Relaxed point defects in PbRb2Br4 (Pbca)

Each is one defect in a periodic cell, named by the atoms that it adds and removes. Nearby atoms may have rearranged, and its site needn't be the most stable one. Unless it was free, the lattice is the bulk crystal's, which may come from another functional.

Br in place of one Rb atom (Br33Pb8Rb15, charge -1, atomic moments summing to 0.8 μB), relaxed in r2SCAN+rVV10:
56
Lattice="7.0039 -8.7962 0 -7.0039 -8.7962 0 0 0 -17.7104" pbc="T T T"
Pb -0.091 -8.798 -17.675
Pb -0.015 -0.026 -17.692
Br 1.003 -14.815 -17.225
Br -4.502 -10.33 -17.119
Br 2.448 -10.329 -17.131
Br 1 -6.058 -17.116
Rb 0.224 -12.26 -15.161
Rb 0.301 -3.462 -14.966
Rb 3.26 -7.83 -14.898
Br -3.092 -13.264 -14.78
Br 6.505 -8.956 -14.815
Br -0.682 -8.948 -14.781
Rb -4.061 -7.75 -14.809
Br -3.046 -4.47 -14.796
Br 0.222 -12.132 -11.883
Br 2.847 -9.085 -11.809
Br -3.842 -9.035 -11.751
Br 0.435 -4.779 -11.841
Br 1.318 -14.844 -11.728
Rb -3.324 -12.3 -11.493
Rb 3.829 -12.349 -11.538
Rb -0.407 -8.137 -11.461
Br -0.919 -1.676 -9.532
Br 4.601 -5.989 -9.449
Br -2.504 -6.126 -9.31
Br -1.193 -10.494 -9.095
Pb 0.118 -13.391 -8.969
Pb 3.672 -8.834 -9.005
Pb -0.028 -4.502 -8.88
Pb -3.654 -8.852 -8.769
Br 1.121 -7.249 -8.363
Br 2.524 -11.572 -8.346
Br -4.612 -11.684 -8.224
Br 0.94 -16.053 -7.884
Rb 0.387 -9.741 -6.171
Rb 3.292 -5.429 -6.223
Rb -3.803 -5.342 -6.14
Rb 0.181 -1.167 -6.135
Br -0.441 -13.051 -6.006
Br 3.966 -8.747 -5.906
Br -0.485 -4.464 -5.886
Br -2.923 -8.655 -5.845
Br 2.965 -12.988 -2.987
Br -6.555 -8.698 -3.028
Br 2.984 -4.275 -3.022
Br 0.464 -8.683 -2.946
Rb -0.319 -14.172 -2.799
Rb -3.237 -9.736 -2.71
Rb 3.782 -9.69 -2.686
Rb -0.309 -5.384 -2.687
Br -1.064 -11.624 -0.637
Br -2.535 -7.135 -0.603
Br 4.51 -7.129 -0.571
Br -1.032 -2.816 -0.564
Pb 3.458 -13.161 -0.018
Pb 3.439 -4.38 -0.029

Br in place of one Pb atom (Br33Pb7Rb16, charge +1, atomic moments summing to 1.6 μB), loosely relaxed in r2SCAN+rVV10:
56
Lattice="7.0039 -8.7962 0 -7.0039 -8.7962 0 0 0 -17.7104" pbc="T T T"
Br -6.993 -8.798 -17.704
Br 1.112 -14.449 -17.191
Br -4.614 -10.657 -17.249
Br 2.521 -10.43 -17.172
Br 1.092 -6.071 -17.224
Br 6.583 -8.876 -15.183
Rb -3.876 -7.934 -15.137
Rb 3.16 -7.846 -15.026
Rb 0.305 -3.564 -15.038
Rb 0.275 -12.115 -14.917
Br -3.012 -13.343 -14.782
Br -0.482 -8.81 -14.761
Br -3.014 -4.558 -14.843
Br -4.054 -8.936 -11.875
Br 0.479 -13.333 -11.811
Br 3.145 -8.925 -11.842
Br 0.468 -4.527 -11.836
Rb -3.223 -12.255 -11.559
Rb -0.316 -16.633 -11.546
Rb 3.788 -12.287 -11.538
Rb -0.22 -7.855 -11.531
Br -1.048 -10.388 -9.452
Br -2.456 -6.04 -9.41
Br 4.523 -5.998 -9.405
Br -1.001 -1.626 -9.424
Pb -0.022 -13.172 -8.853
Pb -3.541 -8.795 -8.9
Pb 0.023 -4.416 -8.863
Pb 3.541 -8.795 -8.818
Br 1.002 -15.963 -8.291
Br -4.521 -11.593 -8.313
Br 2.457 -11.55 -8.307
Br 1.049 -7.201 -8.267
Rb 0.222 -9.734 -6.188
Rb -3.786 -5.304 -6.18
Rb 3.224 -5.34 -6.162
Rb 0.32 -0.957 -6.17
Br -0.469 -13.06 -5.88
Br -3.143 -8.665 -5.875
Br -0.478 -4.256 -5.904
Br 4.056 -8.657 -5.843
Br 0.478 -8.781 -2.957
Br 3.01 -13.041 -2.875
Br 3.013 -4.266 -2.939
Rb -0.28 -5.476 -2.797
Rb -0.308 -14.04 -2.682
Rb -3.152 -9.762 -2.697
Rb 3.873 -9.669 -2.586
Br -6.564 -8.72 -2.514
Br -1.097 -11.531 -0.496
Br -2.53 -7.169 -0.547
Br 4.606 -6.965 -0.481
Br -1.12 -3.14 -0.524
Pb -0.003 -8.802 -0.005
Pb -3.504 -4.401 -0.003
Pb 3.502 -4.412 -0.007

Br in place of one Pb atom (Br33Pb7Rb16, charge +3), loosely relaxed in r2SCAN+rVV10:
56
Lattice="7.0039 -8.7962 0 -7.0039 -8.7962 0 0 0 -17.7104" pbc="T T T"
Br -4.752 -10.857 -17.419
Br 1.174 -14.455 -17.267
Br 1.19 -6.028 -17.276
Br 2.488 -10.467 -17.219
Br 6.628 -8.892 -15.185
Rb -3.851 -7.999 -15.13
Rb 3.165 -7.903 -14.999
Rb 0.259 -3.59 -14.988
Br -3.063 -13.3 -14.918
Rb 0.309 -12.16 -14.917
Br -3.055 -4.58 -14.9
Br -0.437 -8.834 -14.784
Br -3.985 -8.932 -11.85
Br 0.425 -13.34 -11.8
Br 3.159 -8.928 -11.81
Br 0.433 -4.536 -11.799
Rb -0.298 -16.686 -11.564
Rb -3.22 -12.293 -11.565
Rb 3.785 -12.325 -11.551
Rb -0.258 -7.903 -11.535
Br -1.068 -10.411 -9.357
Br -2.443 -6.041 -9.33
Br 4.56 -6.011 -9.332
Br -1.033 -1.63 -9.35
Pb -0.007 -13.177 -8.858
Pb -3.533 -8.795 -8.888
Pb 0.007 -4.413 -8.856
Pb 3.534 -8.796 -8.826
Br 1.035 -15.961 -8.365
Br -4.559 -11.581 -8.385
Br 2.444 -11.551 -8.387
Br 1.068 -7.181 -8.361
Rb 0.258 -9.688 -6.179
Rb -3.782 -5.266 -6.164
Rb 3.219 -5.302 -6.154
Rb 0.299 -0.906 -6.15
Br -0.436 -13.052 -5.919
Br -3.158 -8.663 -5.907
Br 3.986 -8.661 -5.865
Br -0.422 -4.251 -5.915
Br 0.438 -8.76 -2.931
Br 3.048 -13.02 -2.817
Rb -0.31 -5.434 -2.802
Br 3.064 -4.301 -2.803
Rb -0.262 -14.015 -2.731
Rb -3.159 -9.695 -2.724
Rb 3.852 -9.6 -2.586
Br -6.619 -8.716 -2.535
Br -2.494 -7.133 -0.497
Br -1.184 -11.571 -0.447
Br -1.181 -3.14 -0.446
Br 4.74 -6.751 -0.304
Pb -0.001 -8.8 -0.004
Pb -3.506 -4.403 -0.004
Pb 3.51 -4.407 -0.007
Br 0.002 -0.001 -0.005

Br in place of one Pb atom (Br33Pb7Rb16, charge -1), loosely relaxed in r2SCAN+rVV10:
56
Lattice="7.0039 -8.7962 0 -7.0039 -8.7962 0 0 0 -17.7104" pbc="T T T"
Pb -0.02 -8.771 -17.69
Pb -3.437 -13.083 -17.646
Pb -3.481 -4.434 -17.593
Br 1.09 -14.635 -17.147
Br 1.163 -6.065 -17.084
Br -4.463 -10.552 -17.042
Br 2.405 -10.469 -17.048
Rb 3.67 -7.988 -15.084
Rb -4.131 -7.902 -15.077
Rb 0.228 -12.191 -15.018
Br -0.818 -8.989 -14.834
Rb 0.483 -3.466 -14.841
Br -2.96 -13.412 -14.672
Br -2.835 -4.706 -14.69
Br 6.725 -9.078 -14.302
Br 2.748 -9.016 -11.959
Br 0.461 -13.212 -11.792
Br -3.867 -8.897 -11.729
Rb -0.462 -7.847 -11.701
Br 0.66 -4.659 -11.729
Rb 3.776 -12.247 -11.624
Rb -3.107 -12.219 -11.535
Rb -0.097 -16.536 -11.378
Br -1.098 -1.619 -9.592
Br -0.95 -10.355 -9.378
Br -2.485 -5.965 -9.413
Br 4.518 -6.049 -9.403
Pb 3.37 -8.803 -9.05
Pb -0.012 -4.408 -8.879
Pb 0.002 -13.159 -8.8
Pb -3.415 -8.781 -8.75
Br -4.512 -11.559 -8.308
Br 2.487 -11.638 -8.29
Br 0.964 -7.17 -8.321
Br 1.085 -15.932 -8.201
Rb 0.093 -1.013 -6.415
Rb 0.37 -9.714 -6.092
Br 3.844 -8.664 -6.105
Rb -3.821 -5.372 -6.061
Rb 3.198 -5.322 -6.121
Br -0.502 -12.999 -5.866
Br -0.489 -4.32 -5.898
Br -2.878 -8.646 -5.799
Br 0.253 -17.187 -3.538
Br 3.233 -12.929 -2.934
Rb 3.928 -9.586 -2.904
Br 0.683 -8.612 -2.936
Br 2.919 -4.274 -2.905
Rb -0.352 -5.434 -2.742
Rb -0.065 -14.048 -2.628
Rb -3.802 -9.659 -2.587
Br -1.066 -11.456 -0.725
Br -2.485 -7.219 -0.619
Br 4.788 -7.119 -0.535
Br 5.864 -9.446 -0.267
Br -0.584 -3.123 -0.312

Br in place of one Pb atom (Br33Pb7Rb16, charge -3), loosely relaxed in r2SCAN+rVV10:
56
Lattice="7.0039 -8.7962 0 -7.0039 -8.7962 0 0 0 -17.7104" pbc="T T T"
Br 1.146 -14.484 -17.521
Br 2.512 -10.601 -17.514
Pb -3.249 -13.508 -17.298
Br 1.194 -6.087 -16.951
Br -6.772 -8.941 -16.264
Br -3.807 -11.204 -15.364
Rb 4.023 -8.636 -15.341
Rb -3.846 -7.89 -15.35
Rb 0.005 -3.346 -15.29
Rb 0.423 -12.195 -15.201
Br -0.443 -8.928 -14.923
Br -3.183 -4.618 -14.771
Br -2.106 -14.383 -14.584
Br 5.72 -10.243 -13.042
Rb -3.157 -12.115 -12.131
Br -3.96 -8.705 -11.94
Rb -0.602 -7.654 -11.851
Rb -0.219 -16.295 -11.83
Br 0.436 -12.93 -11.837
Br 2.439 -8.978 -11.815
Br 0.669 -4.591 -11.839
Rb 3.728 -12.182 -11.572
Br 4.416 -5.934 -9.703
Br -1.053 -10.126 -9.531
Br -2.474 -5.938 -9.424
Br -1.059 -1.478 -9.412
Pb 3.38 -8.69 -9.076
Pb 0.034 -4.274 -9.014
Pb -0.205 -13.011 -8.922
Pb -3.567 -8.716 -8.945
Br 0.941 -15.741 -8.429
Br -4.455 -11.586 -8.429
Br 2.346 -11.529 -8.336
Br 0.988 -7.04 -8.258
Rb 0.321 -0.855 -6.339
Rb -3.898 -5.344 -6.16
Rb 0.297 -9.647 -6.149
Br -3.006 -8.631 -6.065
Br 3.928 -8.583 -6.078
Br -0.64 -12.92 -5.972
Rb 3.089 -5.247 -5.993
Br -0.505 -4.172 -5.96
Br 0.454 -16.922 -3.543
Br 3.027 -12.887 -3.1
Br 0.978 -8.632 -3.067
Rb 4.329 -9.658 -2.822
Rb -0.155 -5.504 -2.82
Br 2.964 -4.137 -2.757
Rb -0.409 -13.833 -2.699
Rb -4.912 -9.87 -1.196
Br -0.742 -2.938 -0.954
Br -2.445 -7.406 -0.935
Br 4.643 -7.136 -0.746
Br -1.331 -11.288 -0.614
Pb 0.108 -8.801 -0.181
Pb -3.342 -4.494 -0.227

Br in place of one Pb atom (Br33Pb7Rb16, charge +2, atomic moments summing to 0.8 μB), loosely relaxed in r2SCAN+rVV10:
56
Lattice="7.0039 -8.7962 0 -7.0039 -8.7962 0 0 0 -17.7104" pbc="T T T"
Br -6.986 -8.798 -17.703
Br -4.697 -10.807 -17.358
Br 1.154 -6.034 -17.265
Br 1.126 -14.45 -17.194
Br 2.505 -10.416 -17.203
Br 6.603 -8.888 -15.181
Rb -3.884 -7.926 -15.125
Rb 3.161 -7.883 -15.004
Rb 0.247 -3.576 -15.019
Br -3.019 -13.323 -14.899
Rb 0.333 -12.111 -14.904
Br -0.47 -8.798 -14.78
Br -3.043 -4.543 -14.841
Br -4.032 -8.936 -11.858
Br 0.447 -13.331 -11.796
Br 3.146 -8.922 -11.818
Br 0.476 -4.534 -11.82
Rb -0.312 -16.654 -11.551
Rb -3.213 -12.267 -11.575
Rb 3.784 -12.3 -11.54
Rb -0.236 -7.872 -11.538
Br -1.062 -10.392 -9.413
Br -2.442 -6.043 -9.381
Br 4.534 -6.001 -9.371
Br -1.016 -1.632 -9.391
Pb -3.538 -8.792 -8.899
Pb 0.024 -4.416 -8.867
Pb -0.024 -13.172 -8.848
Pb 3.539 -8.797 -8.818
Br 1.018 -15.957 -8.324
Br -4.532 -11.59 -8.347
Br 2.443 -11.548 -8.336
Br 1.063 -7.197 -8.305
Rb 0.238 -9.717 -6.179
Rb -3.783 -5.291 -6.178
Rb 0.315 -0.936 -6.164
Rb 3.213 -5.328 -6.148
Br -0.477 -13.054 -5.895
Br -3.144 -8.668 -5.898
Br 4.033 -8.658 -5.858
Br -0.446 -4.259 -5.919
Br 3.04 -13.055 -2.877
Br 0.468 -8.792 -2.936
Rb -0.343 -5.478 -2.811
Br 3.022 -4.291 -2.827
Rb -0.248 -14.028 -2.7
Rb -3.15 -9.729 -2.719
Rb 3.883 -9.671 -2.592
Br -6.576 -8.707 -2.514
Br -1.161 -11.572 -0.457
Br -2.518 -7.184 -0.518
Br -1.137 -3.137 -0.519
Br 4.684 -6.816 -0.378
Pb -0.005 -8.803 -0.004
Pb -3.505 -4.402 -0.004
Pb 3.5 -4.411 -0.008

Br in place of one Pb atom (Br33Pb7Rb16, charge -2, atomic moments summing to 0.8 μB), relaxed in r2SCAN+rVV10:
56
Lattice="7.0039 -8.7962 0 -7.0039 -8.7962 0 0 0 -17.7104" pbc="T T T"
Pb 3.476 -4.598 -17.618
Br 1.342 -14.921 -17.528
Br 2.561 -10.748 -17.381
Br 1.063 -6.343 -17.204
Br -4.351 -10.858 -16.158
Rb 3.532 -8.304 -15.277
Br 0.049 -16.66 -15.166
Rb 0.35 -12.632 -15.231
Rb -3.526 -7.907 -15.226
Rb 0.181 -3.916 -15.116
Br -0.324 -9.232 -14.855
Br -3.104 -4.668 -14.771
Br -2.811 -13.903 -14.677
Br 5.908 -10.115 -13.644
Br -3.913 -8.763 -11.962
Br 0.496 -13.02 -11.858
Rb -3.174 -12.1 -11.852
Br 2.783 -8.724 -11.861
Rb -0.437 -7.793 -11.77
Br 0.6 -4.582 -11.83
Rb -0.235 -16.356 -11.715
Rb 3.82 -12.013 -11.71
Br -2.513 -5.868 -9.553
Br -1.031 -1.441 -9.609
Br -1.022 -10.216 -9.471
Br 4.502 -5.824 -9.512
Pb 3.472 -8.623 -8.985
Pb -0.023 -4.288 -8.963
Pb -0.027 -13.01 -8.918
Pb -3.513 -8.665 -8.932
Br 0.988 -15.81 -8.416
Br -4.503 -11.511 -8.445
Br 2.479 -11.444 -8.391
Br 0.992 -7.026 -8.329
Rb 0.243 -0.917 -6.475
Rb 0.301 -9.594 -6.161
Rb -3.869 -5.26 -6.236
Rb 3.205 -5.175 -6.076
Br 3.873 -8.565 -6.017
Br -2.983 -8.53 -6.04
Br -0.51 -4.209 -5.958
Br -0.47 -12.906 -5.949
Br 0.14 -17.019 -3.676
Br 3.198 -13.055 -3.044
Br 0.959 -8.689 -2.998
Br 2.828 -3.982 -2.876
Rb -0.261 -5.514 -2.805
Rb -0.228 -13.955 -2.712
Rb 4.228 -9.713 -2.688
Rb -5.05 -9.628 -1.422
Br -2.375 -7.551 -0.871
Br -0.727 -2.911 -0.661
Br 4.733 -7.096 -0.641
Br -1.174 -11.686 -0.516
Pb 0.068 -9.064 -0.18
Pb -3.209 -4.582 -0.148

Rb in place of one Br atom (Br31Pb8Rb17, charge +2), loosely relaxed in r2SCAN+rVV10:
56
Lattice="7.0039 -8.7962 0 -7.0039 -8.7962 0 0 0 -17.7104" pbc="T T T"
Br -0.418 -12.018 -17.675
Br -4.409 -10.364 -17.417
Br 2.685 -10.002 -17.267
Rb -0.094 -14.417 -15.207
Rb 0.092 -4.315 -15.12
Rb -3.644 -8.111 -15.036
Rb 3.312 -7.656 -14.949
Br -3.678 -4.662 -14.9
Br -3.26 -13.127 -14.771
Br 6.784 -8.993 -14.818
Br -0.259 -7.951 -14.786
Rb 0.967 -11.007 -14.23
Br 0.413 -13.483 -12.023
Br 2.861 -9.21 -12.014
Br -3.821 -8.913 -11.86
Br 0.373 -4.51 -11.837
Rb 3.84 -12.479 -11.562
Rb -0.117 -16.878 -11.481
Rb -3.351 -12.275 -11.498
Rb -0.329 -7.806 -11.402
Br 4.504 -6.183 -9.618
Br -1.023 -10.506 -9.522
Br -1.13 -1.697 -9.429
Br -2.472 -6.043 -9.325
Pb -0.047 -13.305 -8.977
Pb 3.39 -8.892 -8.958
Pb -3.454 -8.834 -8.844
Pb -0.014 -4.433 -8.822
Br 2.394 -11.676 -8.44
Br 1.048 -16.037 -8.331
Br -4.562 -11.57 -8.307
Br 0.988 -7.226 -8.252
Rb 3.224 -5.363 -6.295
Rb 0.266 -9.85 -6.249
Rb -3.82 -5.284 -6.219
Rb 0.211 -0.943 -6.244
Br -0.496 -13.157 -6.072
Br 3.906 -8.719 -6.049
Br -2.947 -8.561 -5.937
Br -0.503 -4.233 -5.915
Br 2.911 -12.736 -3.089
Br 3.355 -4.228 -3.033
Rb -0.28 -14.109 -2.921
Br 0.233 -8.863 -2.939
Br -6.704 -8.798 -2.95
Rb -0.326 -5.448 -2.88
Rb -3.29 -9.575 -2.839
Rb 3.691 -9.362 -2.799
Br -2.645 -6.94 -0.541
Br -1.228 -3.288 -0.399
Pb 3.049 -12.987 -0.185
Br 5.215 -6.908 -0.23
Pb -3.26 -13.104 -0.106
Pb -0.119 -0.61 -0.092
Pb -0.068 -8.748 -0.045
Br 1.415 -6.248 -0.016

Rb in place of one Br atom (Br31Pb8Rb17, charge +1, atomic moments summing to 0.4 μB), loosely relaxed in r2SCAN+rVV10:
56
Lattice="7.0039 -8.7962 0 -7.0039 -8.7962 0 0 0 -17.7104" pbc="T T T"
Br 1.254 -6.256 -17.643
Br -4.128 -10.395 -17.348
Br 2.448 -10.079 -17.213
Rb -0.04 -14.499 -15.385
Rb 0.001 -4.105 -15.198
Rb -3.696 -8.058 -15.035
Rb 3.317 -7.751 -14.996
Br -3.629 -4.624 -14.866
Br -3.208 -13.243 -14.765
Br 6.719 -9.018 -14.779
Br -0.324 -8.012 -14.774
Rb 0.889 -11.051 -14.264
Br 0.368 -13.513 -12.059
Br 2.813 -9.221 -11.979
Br -3.828 -8.92 -11.853
Br 0.349 -4.499 -11.87
Rb 3.83 -12.468 -11.576
Rb -0.151 -16.875 -11.509
Rb -3.344 -12.306 -11.54
Rb -0.342 -7.801 -11.434
Br 4.494 -6.177 -9.561
Br -1.006 -10.51 -9.517
Br -1.118 -1.701 -9.426
Br -2.484 -6.053 -9.334
Pb -0.046 -13.311 -8.977
Pb 3.393 -8.907 -8.931
Pb -3.452 -8.857 -8.849
Pb -0.013 -4.444 -8.85
Br 2.403 -11.701 -8.43
Br 1.045 -16.058 -8.337
Br -4.544 -11.608 -8.311
Br 0.972 -7.25 -8.267
Rb 0.326 -9.857 -6.179
Rb 3.196 -5.413 -6.24
Rb -3.827 -5.345 -6.202
Rb 0.204 -0.97 -6.24
Br -0.5 -13.173 -6.07
Br 3.869 -8.786 -5.989
Br -2.911 -8.622 -5.959
Br -0.49 -4.288 -5.93
Br 2.962 -12.798 -3.115
Br -6.543 -8.632 -3.088
Br 3.311 -4.207 -3.048
Rb -0.269 -14.097 -2.859
Br 0.313 -8.775 -2.929
Rb -3.215 -9.586 -2.824
Rb -0.359 -5.269 -2.755
Rb 3.887 -9.468 -2.619
Br -2.611 -6.934 -0.587
Br -1.399 -2.993 -0.4
Br 4.986 -7.054 -0.318
Pb 3.142 -13.065 -0.212
Pb -3.353 -13.184 -0.098
Br -0.566 -12.075 -0.052
Pb -6.6 -8.761 -0.084
Pb -0.142 -8.807 -0.044

Rb in place of one Pb atom (Br32Pb7Rb17, charge -1), relaxed in r2SCAN+rVV10:
56
Lattice="7.0039 -8.7962 0 -7.0039 -8.7962 0 0 0 -17.7104" pbc="T T T"
Br 0.973 -14.584 -17.051
Br 2.508 -10.392 -17.142
Br 1.046 -6.062 -17.075
Br -4.361 -10.489 -16.939
Rb 3.369 -7.885 -15.076
Rb 0.303 -3.444 -15.066
Rb 0.269 -12.114 -14.984
Rb -3.974 -7.791 -15.009
Br -0.612 -8.868 -14.765
Br -2.922 -13.417 -14.716
Br -2.964 -4.539 -14.731
Br 6.535 -9.025 -14.456
Br 0.516 -13.27 -11.794
Br -3.924 -8.9 -11.782
Br 2.904 -8.927 -11.839
Br 0.505 -4.536 -11.826
Rb -3.195 -12.238 -11.585
Rb 3.84 -12.205 -11.604
Rb -0.363 -7.823 -11.606
Rb -0.23 -16.584 -11.464
Br -1.036 -1.617 -9.471
Br -0.991 -10.387 -9.429
Br -2.487 -5.983 -9.418
Br 4.509 -6.008 -9.403
Pb 3.459 -8.8 -8.901
Pb 0.003 -4.414 -8.877
Pb -0.004 -13.178 -8.838
Pb -3.46 -8.794 -8.817
Br -4.509 -11.586 -8.314
Br 2.487 -11.612 -8.3
Br 0.991 -7.205 -8.292
Br 1.035 -15.975 -8.249
Rb 0.227 -1.011 -6.258
Rb 0.364 -9.77 -6.114
Rb -3.843 -5.39 -6.112
Rb 3.193 -5.355 -6.129
Br -0.507 -13.056 -5.889
Br -2.902 -8.666 -5.881
Br 3.923 -8.694 -5.935
Br -0.518 -4.323 -5.921
Br -6.523 -8.568 -3.268
Br 2.964 -13.065 -2.982
Br 0.608 -8.726 -2.955
Br 2.923 -4.183 -2.998
Rb -0.304 -14.155 -2.652
Rb 3.966 -9.81 -2.708
Rb -0.271 -5.479 -2.732
Rb -3.357 -9.717 -2.647
Br 4.364 -7.115 -0.778
Br -0.98 -3.01 -0.661
Br -1.042 -11.533 -0.644
Br -2.511 -7.21 -0.571
Rb -6.997 -8.8 -0.008
Pb 0.002 -8.798 -0.002
Pb -3.503 -4.402 -0.001
Pb 3.505 -4.402 -0.004

Pb in place of one Br atom (Br31Pb9Rb16, charge +1), loosely relaxed in r2SCAN+rVV10:
56
Lattice="7.0039 -8.7962 0 -7.0039 -8.7962 0 0 0 -17.7104" pbc="T T T"
Pb -3.478 -13.198 -17.672
Pb -0.133 -8.881 -17.682
Br 1.26 -6.339 -17.472
Pb -0.008 -0.462 -17.29
Br -4.356 -10.417 -17.174
Br 2.485 -10.101 -17.179
Br -3.857 -4.872 -15.255
Rb -0.216 -4.176 -15.246
Rb 3.298 -7.795 -14.868
Rb 0.159 -12.016 -14.808
Rb -3.684 -8.216 -14.785
Br -3.122 -13.252 -14.724
Br -0.324 -8.631 -14.68
Br -0.605 -0.791 -14.473
Br 0.652 -13.505 -11.917
Br 0.31 -4.551 -11.942
Br 2.991 -8.958 -11.759
Rb 3.867 -12.253 -11.681
Br -3.961 -8.905 -11.639
Rb -0.259 -16.738 -11.504
Rb -3.442 -12.258 -11.489
Rb -0.28 -7.868 -11.397
Br -1.031 -10.528 -9.494
Br 4.575 -5.989 -9.488
Br -2.474 -5.921 -9.382
Br -1.018 -1.641 -9.383
Pb 0.099 -13.228 -9.001
Pb 0.006 -4.388 -8.878
Pb 3.547 -8.773 -8.826
Pb -3.412 -8.755 -8.719
Br 2.499 -11.519 -8.353
Br -4.563 -11.457 -8.254
Br 1.023 -7.21 -8.25
Br 1.059 -16.06 -8.242
Rb 3.224 -5.279 -6.296
Rb 0.368 -9.783 -6.161
Rb -3.795 -5.267 -6.201
Br -0.546 -13.016 -6.113
Br -0.464 -4.222 -5.954
Rb 0.306 -0.886 -6.003
Br 4.042 -8.557 -5.82
Br -2.959 -8.57 -5.74
Br 2.764 -12.302 -3.355
Rb -0.368 -13.818 -3.009
Br 3.195 -4.44 -2.985
Br 0.359 -8.931 -2.88
Rb -0.122 -5.605 -2.947
Rb -3.098 -9.854 -2.68
Rb 3.873 -9.115 -2.524
Br -6.155 -8.16 -2.507
Br -0.845 -3.135 -0.88
Pb 3.281 -12.78 -0.571
Br -2.669 -6.996 -0.629
Br -0.869 -11.817 -0.345
Br 5.188 -6.84 -0.168
Pb 1.451 -15.345 -0.004

Pb in place of one Br atom (Br31Pb9Rb16, charge +3), relaxed in r2SCAN+rVV10:
56
Lattice="7.0039 -8.7962 0 -7.0039 -8.7962 0 0 0 -17.7104" pbc="T T T"
Br 1.387 -6.226 -17.686
Br 2.483 -9.901 -17.305
Br -4.279 -10.183 -17.156
Rb -0.706 -5.122 -15.389
Rb 3.373 -7.632 -15.02
Rb -3.958 -7.47 -14.998
Br 3.197 -12.945 -14.911
Br 6.733 -8.757 -14.76
Br -0.572 -8.39 -14.778
Rb 0.068 -11.696 -14.694
Br -3.183 -13.02 -14.633
Pb 1.576 -2.316 -14.186
Br -4.174 -9.513 -12.29
Br 0.421 -4.186 -12.259
Br 0.457 -13.379 -11.869
Br 3.194 -8.726 -11.913
Rb 3.696 -12.093 -11.609
Rb -0.29 -16.614 -11.45
Rb -0.011 -7.742 -11.481
Rb -3.029 -12.563 -11.267
Br -2.416 -6.001 -9.712
Br -0.94 -10.347 -9.542
Br -1.049 -1.554 -9.451
Br 4.69 -6.13 -9.165
Pb 0.105 -13.149 -8.858
Pb -3.41 -8.767 -8.878
Pb 3.466 -8.762 -8.863
Pb -0.034 -4.309 -8.891
Br 2.542 -11.591 -8.361
Br 1.173 -15.919 -8.302
Br -4.556 -11.48 -8.342
Br 1.041 -7.042 -8.294
Rb 0.178 -0.819 -6.26
Rb 0.434 -9.678 -6.226
Rb -3.759 -5.247 -6.217
Rb 3.223 -5.198 -6.193
Br -2.87 -8.558 -6.11
Br -0.494 -4.167 -6.069
Br -0.477 -12.919 -5.979
Br 3.927 -8.554 -5.931
Br 3.007 -12.564 -3.112
Rb -0.209 -14.122 -2.97
Br 0.189 -8.554 -3.004
Rb -3.167 -9.523 -2.861
Br -6.579 -8.802 -2.922
Br 3.222 -4.137 -2.934
Rb -0.367 -5.138 -2.837
Rb 3.636 -9.122 -2.703
Br -0.604 -11.842 -0.396
Br -2.656 -6.7 -0.437
Br 5.194 -6.827 -0.288
Br -1.282 -2.999 -0.298
Pb 2.932 -12.758 -0.226
Pb -3.295 -13.08 -0.115
Pb -0.176 -8.708 -0.125
Pb -0.021 -0.394 -0.099

Pb in place of one Br atom (Br31Pb9Rb16, charge -1), relaxed in r2SCAN+rVV10:
56
Lattice="7.0039 -8.7962 0 -7.0039 -8.7962 0 0 0 -17.7104" pbc="T T T"
Pb -3.374 -13.065 -17.707
Pb -6.907 -8.877 -17.447
Br 1.37 -6.14 -17.38
Br -4.426 -10.405 -17.17
Br 2.564 -10.263 -17.056
Pb 0.545 -14.74 -16.522
Rb -0.288 -4.043 -15.326
Rb -3.701 -8.148 -14.964
Rb 3.489 -7.731 -15.022
Rb 0.161 -11.682 -14.823
Br -3.773 -4.815 -14.81
Br -3.135 -13.112 -14.691
Br -0.339 -8.357 -14.739
Br -0.611 -0.8 -14.495
Br 0.332 -4.526 -11.897
Br 0.447 -13.283 -11.848
Br 2.967 -8.927 -11.836
Rb -0.228 -16.645 -11.668
Rb 3.84 -12.236 -11.727
Br -3.905 -8.914 -11.723
Rb -3.373 -12.27 -11.498
Rb -0.3 -7.851 -11.468
Br -1.015 -1.598 -9.475
Br -1.011 -10.457 -9.406
Br -2.51 -5.971 -9.419
Br 4.54 -6.033 -9.447
Pb 0.031 -13.221 -8.924
Pb 3.512 -8.814 -8.875
Pb -0.037 -4.399 -8.888
Pb -3.449 -8.799 -8.765
Br 2.503 -11.596 -8.381
Br 1.023 -16.055 -8.286
Br -4.551 -11.559 -8.25
Br 1 -7.204 -8.263
Rb 3.198 -5.383 -6.164
Rb -3.843 -5.35 -6.178
Rb 0.446 -9.812 -6.074
Rb 0.265 -0.962 -6.098
Br -0.534 -13.059 -5.998
Br -0.526 -4.279 -5.961
Br 3.972 -8.72 -5.899
Br -2.85 -8.615 -5.846
Br 2.83 -12.842 -3.166
Br 0.832 -8.651 -2.958
Br -6.508 -8.554 -2.992
Br 3.136 -4.267 -3.01
Rb -0.287 -14.079 -2.829
Rb -0.225 -5.464 -2.795
Rb -3.33 -9.679 -2.658
Rb 4.151 -9.728 -2.472
Br -0.86 -3.085 -0.773
Br -0.951 -11.467 -0.723
Br -2.406 -7.149 -0.589
Br 4.952 -6.911 -0.451
Pb 3.008 -13.341 -0.188
Pb 0.123 -8.754 -0.091
